Relaxed point defects in ErCo2Si2 (I4/mmm)

Each is one defect in a periodic cell, named by the atoms that it adds and removes. Nearby atoms may have rearranged, and its site needn't be the most stable one. Unless it was free, the lattice is the bulk crystal's, which may come from another functional.

One interstitial H atom (Co4Er2HSi4, net moment 1.1 μB), relaxed in r2SCAN with the lattice free:
11
Lattice="3.8911 3.8978 0 3.8935 -3.9002 0 -5.8402 5.8503 -4.758" pbc="T T T"
H -0.078 2.038 -3.952
Si -0.079 4.027 -3.526
Si -0.078 7.847 -3.526
Co 1.869 0.088 -2.39
Co -0.078 2.038 -2.415
Co 3.815 2.037 -2.367
Co 1.868 3.987 -2.399
Si 1.883 -1.862 -1.253
Si 1.855 2.039 -1.253
Er 3.856 0.083 -0.047
Er 7.667 0.092 -0.047
